Relaxed structures: amorphous Hf42Al29Zr20La9 oxynitride with 13% N

A learned potential made each cell by melting and quenching, and DFT then relaxed it at 0 K.

A cell of the glass, with its volume free (Al11Hf16La3N8O55Zr7), relaxed in r2SCAN+rVV10:
100
Lattice="10.8093 0 0 0 10.8093 0 0 0 10.8093" pbc="T T T"
O 4.24 8.021 0.017
Zr 2.328 7.24 0.068
O 9.285 7.299 0.134
O 0.85 1.159 0.28
N 3.32 5.091 0.405
O 3.121 10.536 0.394
O 8.622 2.043 0.555
Al 4.714 3.881 0.693
Hf 7.5 0.195 0.78
O 9.294 9.95 0.967
N 3.846 2.294 1.179
N 0.154 4.077 1.301
Al 7.443 3.185 1.414
O 8.104 5.239 1.441
Al 5.081 8.193 1.539
Hf 10.133 6.072 1.617
O 6.138 6.761 1.62
O 1.451 6.435 1.693
O 6.321 9.422 1.78
Zr 2.165 0.823 1.864
O 6.517 1.614 1.993
Hf 2.192 4.382 2.089
O 5.827 4.053 2.19
O 10.41 7.875 2.608
Al 6.79 5.464 2.666
O 3.785 8.402 2.699
O 1.505 2.436 2.917
O 1.144 10.216 2.873
Zr 9.916 9.733 3.048
O 8.025 10.691 2.979
Hf 4.871 2.265 3.138
N 8.399 3.213 3.104
Hf 10.423 3.262 3.341
O 3.699 0.551 3.448
O 9.854 5.41 3.459
Al 6.951 9.351 3.46
O 3.673 3.792 3.578
O 10.103 1.213 3.859
O 1.63 5.137 3.927
Al 4.094 9.65 3.907
Zr 8.025 1.578 4.096
La 1.42 7.514 4.15
O 8.296 8.517 4.178
O 7.066 5.539 4.372
O 5.675 9.525 4.558
O 6.099 2.147 4.757
O 10.541 9.469 5.098
La 1.362 0.438 5.151
O 2.929 9.302 5.176
O 10.398 3.64 5.336
Zr 9.01 5.317 5.276
Zr 2.895 4.544 5.468
O 10.317 6.807 5.644
O 3.654 6.478 5.673
Hf 9.016 8.449 6.113
O 8.216 1.706 6.189
O 2.287 2.419 6.311
O 4.577 3.732 6.288
La 5.861 5.936 6.382
Al 6.561 2.353 6.505
O 7.94 6.786 6.451
O 0.069 1.214 6.811
O 1.445 7.751 6.757
Hf 3.257 8.353 6.974
O 7.97 9.929 7.082
Hf 0.39 3.206 7.242
N 1.719 4.916 7.204
O 9.807 4.911 7.362
N 5.628 1.065 7.493
N 6.975 3.905 7.466
Hf 3.928 2.158 7.564
Hf 0.29 6.505 7.693
Hf 9.221 0.793 7.793
O 5.207 8.562 7.799
O 2.608 9.985 7.888
O 9.796 8.053 8.167
Al 8.58 4.075 8.3
Hf 6.412 10.155 8.44
N 9.55 2.593 8.675
O 3.391 6.941 8.734
O 4.34 3.697 8.876
O 10.679 10.634 8.95
Al 6.067 4.198 9.048
Zr 2.567 4.778 9.144
O 5.872 5.958 9.242
O 3.232 1.33 9.261
O 1.2 3.278 9.254
Al 5.058 7.541 9.309
O 8.188 10.592 9.522
O 1.041 6.198 9.631
Hf 1.788 10.634 9.568
O 8.305 5.044 9.673
O 6.726 8.289 9.839
Hf 9.783 9.085 9.973
O 5.813 0.274 10.308
O 1.051 8.847 10.404
Hf 10.477 2.677 10.612
Hf 7.446 6.511 10.641
Al 4.264 1.021 10.688
O 6.271 3.544 10.671

A cell of the glass, with its volume free (Al10Hf15La4N8O53Zr7), relaxed in r2SCAN+rVV10:
97
Lattice="10.6714 0 0 0 10.6714 0 0 0 10.6714" pbc="T T T"
O 2.225 0.728 0.093
Al 7.079 9.577 0.108
O 7.649 2.054 0.19
Hf 3.182 2.631 0.173
Al 1.873 7.989 0.282
Zr 9.623 8.194 0.27
O 7.612 7.961 0.658
Zr 4.145 9.95 0.811
Hf 9.147 3.023 1.08
O 2.816 6.589 1.118
O 4.736 3.732 1.21
Hf 1.221 5.195 1.177
La 6.065 6.051 1.187
Zr 0.478 0.333 1.259
O 6.292 10.473 1.379
Hf 6.083 2.139 1.521
O 0.316 7.265 1.538
O 2.399 9.107 1.734
O 4.054 1.069 1.825
O 4.867 8.306 1.8
N 2.13 3.343 1.866
O 7.466 3.882 2.042
O 9.986 9.508 2.129
O 10.342 4.312 2.409
N 9.798 1.667 2.497
O 1.537 0.841 2.865
Hf 3.232 7.479 2.885
O 4.706 5.943 3.086
Al 10.648 8.13 3.146
Al 6.449 10.132 3.081
O 7.113 1.159 3.239
Zr 3.706 4.113 3.176
O 2.107 5.557 3.303
Zr 0.686 2.779 3.46
O 5.111 2.556 3.584
O 9.475 6.932 3.626
Hf 3.336 0.99 3.752
O 4.907 10.211 3.838
O 7.686 9.228 3.866
Zr 9.168 0.329 4.008
La 8.629 4.724 4.047
O 1.526 7.956 4.049
O 7.022 6.463 4.276
O 2.559 2.692 4.525
Al 8.232 7.721 4.569
O 10.24 9.353 4.697
Al 6.356 1.878 4.803
O 10.508 1.449 5.064
O -0.001 4.018 5.125
O 4.036 7.761 5.082
Hf 5.27 6.21 5.224
N 2.544 10.448 5.228
N 3.986 4.659 5.337
Al 1.25 9.243 5.296
O 7.779 0.762 5.503
O 7.148 3.388 5.497
La 1.702 5.742 5.676
Zr 4.379 9.866 5.806
N 4.965 1.292 6.019
O 8.78 7.312 6.196
Hf 3.727 2.98 6.475
Hf 0.226 2.468 6.752
O 1.086 8.351 6.833
O 6.144 9.321 6.882
Al 7.413 10.514 6.935
O 1.878 3.494 7.047
O 5.729 6.209 7.135
Hf 7.165 3.191 7.507
Hf 9.872 8.195 7.466
O 8.89 9.879 7.648
O 0.373 5.537 7.734
O 3.734 10.107 7.805
N 0.344 0.823 8.008
O 9.358 3.089 7.95
N 5.16 3.354 7.99
O 3.263 5.841 7.974
N 7.197 1.223 8.177
Al 4.951 5.132 8.347
Hf 5.098 1.006 8.493
La 4.766 7.978 8.491
O 3.122 1.72 8.636
O 7.532 4.795 8.641
Hf 2.008 0.001 8.845
Hf 9.427 5.157 8.863
Al 1.822 5.471 8.865
Hf 9.176 0.937 9.052
O 9.247 7.22 9.132
O 5.665 9.75 9.744
O 5.24 6.067 9.82
O 3.071 8.909 9.938
O 1.142 6.649 9.979
O 2.121 4.219 10.081
O 0.571 9.346 10.297
O 8.697 10.052 10.318
O 5.003 1.593 10.399
O 10.295 1.697 10.588
O 9.979 4.626 10.643

A cell of the glass, with its volume free (Al11Hf16La3N8O55Zr7), relaxed in r2SCAN+rVV10:
100
Lattice="10.8963 0 0 0 10.8963 0 0 0 10.8963" pbc="T T T"
Al 7.831 9.424 0.085
Hf 3.801 0.582 0.155
O 6.265 5.616 0.383
Hf 5.08 3.833 0.454
O 2.348 10.118 0.591
N 2.886 2.654 0.809
O 7.025 3.105 0.782
O 9.067 6.563 0.802
O 6.594 8.299 0.817
Al 7.045 1.329 0.905
Hf 2.704 5.81 1.033
N 10.758 0.76 1.066
Zr 0.625 2.695 1.265
O 9.704 3.693 1.361
O 5.39 1.126 1.532
O 3.708 7.362 1.589
O 8.842 9.267 1.591
O 0.951 7.019 1.807
Al 5.166 8.233 1.81
O 4.484 9.781 2.045
O 1.531 4.573 2.185
N 4.209 4.598 2.162
O 8.142 1.285 2.33
Hf 8.11 7.379 2.309
Hf 9.633 10.841 2.586
La 2.071 9.005 2.652
Al 2.955 3.274 2.834
Hf 8.376 3.32 2.8
O 1.473 2.161 3.001
O 6.09 7.369 3.068
Hf 5.763 5.348 3.252
O 7.991 5.457 3.26
Hf 4.932 0.201 3.52
O 6.452 3.471 3.545
O 0.463 10.778 3.752
Zr 1.278 5.807 3.918
O 9.187 7.707 3.896
N 3.851 2.018 4.006
Al 2.071 0.977 4.171
O 3.135 10.417 4.212
O 9.526 2.938 4.283
O 2.54 7.281 4.295
O 2.388 4.258 4.619
O 8.975 10.565 4.56
O 6.383 1.204 4.73
Al 5.404 2.681 4.717
O 5.958 9.665 4.652
O 5.184 5.411 5.043
Hf 8.88 6.194 5.168
N 10.804 5.592 5.357
Al 10.554 0.317 5.453
O 1.17 1.5 5.62
La 4.587 7.804 5.59
Hf 7.349 10.696 5.739
Al 9.404 3.038 6.047
O 7.071 6.822 6.071
Zr 1.977 3.229 6.311
O 8.232 4.417 6.276
O 9.222 1.284 6.426
O 5.48 3.179 6.369
O 0.428 9.947 6.374
Hf 6.237 4.991 7.012
O 9.509 7.19 7.034
N 10.895 3.416 7.15
O 6.06 9.084 7.323
O 4.537 6.023 7.389
O 6.812 0.83 7.48
Hf 0.13 5.544 7.49
O 8.704 9.711 7.474
O 3.456 8.514 7.625
O 3.299 2.452 7.682
O 1.241 7.232 7.653
Hf 7.659 7.909 7.704
Zr 10.772 8.775 7.72
O 2.048 4.787 7.941
Zr 5.317 2.044 8.104
Hf 8.49 0.615 8.643
Zr 3.1 6.686 8.579
Al 4.768 9.195 8.578
Al 10.583 2.47 8.679
O 6.271 3.717 8.687
O 7.011 6.182 8.671
O 10.575 0.687 8.806
O 8.852 2.583 8.988
O 10.189 5.803 9.333
O 4.709 10.731 9.382
Zr 2.611 3.119 9.605
O 2.249 1.028 9.685
O 4.822 7.753 9.662
O 7.771 8.245 9.686
N 10.811 8.906 9.863
O 4.658 2.299 10.01
O 0.604 3.169 10.027
La 8.318 4.53 10.208
O 3.705 4.926 10.226
Al 6.364 7.06 10.206
O 1.81 6.554 10.269
Hf 0.738 10.747 10.397
N 7.654 0.237 10.469
Hf 10.819 7.104 10.794

A cell of the glass, with its volume free (Al11Hf16La3N8O55Zr7), relaxed in r2SCAN+rVV10:
100
Lattice="10.6923 0 0 0 10.6923 0 0 0 10.6923" pbc="T T T"
Hf 10.106 6.211 0.026
O 1.412 9.777 0.136
Zr 4.118 3.418 0.301
O 7.043 10.258 0.527
O 6.841 5.717 0.63
O 4.102 5.522 0.696
Hf 3.24 9.189 0.832
Hf 1.219 1.094 0.85
O 2.991 1.895 1.119
N 8.917 7.626 1.125
O 0.534 3.071 1.184
O 7.697 2.743 1.282
N 1.112 6.004 1.305
O 5.195 8.063 1.264
O 4.718 10.62 1.32
O 9.242 4.854 1.477
O 5.328 2.55 1.841
O 10.096 0.937 2.012
Hf 9.475 2.897 2.173
Zr 6.343 9.49 2.261
O 3.248 4.063 2.439
Hf 7.95 6.191 2.364
O 2.851 7.992 2.422
O 2.326 10.631 2.422
Hf 1.378 4.399 2.658
Al 1.295 7.222 2.67
Zr 3.998 1.354 2.851
Al 6.653 2.816 2.978
La 4.318 6.106 3.117
O 0.297 8.602 3.134
O 8.306 9.695 3.295
O 7.122 4.489 3.39
O 6.679 7.656 3.424
Al 9.262 0.45 3.512
O 8.178 1.904 3.655
Al 1.343 9.941 3.665
Al 9.37 8.32 3.815
O 5.388 10.582 3.756
O 10.565 3.424 3.867
O 9.172 6.59 3.868
N 1.643 5.998 3.978
O 2.561 2.11 4.211
O 5.41 2.264 4.403
N 0.082 0.268 4.606
O 4.366 4.752 5.048
Al 6.432 8.126 5.126
O 2.15 9.262 5.099
O 4.784 7.487 5.183
Al 5.923 0.72 5.437
Zr 0.676 2.133 5.44
La 8.3 3.983 5.613
O 9.425 8.657 5.579
Hf 3.655 2.975 5.747
Hf 1.11 5.891 5.891
Al 3.419 8.324 5.889
O 6.424 9.709 5.909
O 1.698 4 6.156
Hf 0.434 9.634 6.333
O 7.229 1.581 6.425
O 9.772 5.598 6.521
O 7.032 7.183 6.52
O 4.674 1.371 6.719
O 9.94 2.729 6.662
N 2.831 6.737 6.732
O 2.13 1.587 6.8
Hf 4.904 5.652 6.789
O 6.547 4.403 7.013
O 0.448 7.665 7.045
O 4.086 9.392 7.125
Hf 9.036 7.39 7.188
O 10.3 0.309 7.487
O 4.105 3.922 7.518
Zr 6.005 8.928 7.925
Zr 8.345 0.742 7.968
O 8.181 9.247 7.964
Zr 5.923 2.663 8.098
N 1.704 9.641 8.064
Hf 3.198 0.448 8.209
O 4.966 6.958 8.371
Hf 2.174 7.685 8.409
La 0.736 3.458 8.629
O 6.351 0.147 8.661
N 7.773 2.408 9.018
O 9.447 7.429 9.176
Al 0.51 10.54 9.152
O 1.12 6.205 9.346
N 1.504 1.366 9.499
O 4.599 1.732 9.612
O 9.454 4.633 9.617
O 5.749 4.096 9.723
O 6.709 8.125 9.696
O 4.218 9.82 9.675
O 9.589 10.559 9.874
O 2.502 4.147 10.053
Al 5.514 0.232 10.316
O 3.143 7.474 10.26
Hf 8.473 8.93 10.272
Hf 7.697 3.938 10.382
Hf 5.379 6.754 10.379
Al 2.393 5.832 10.674
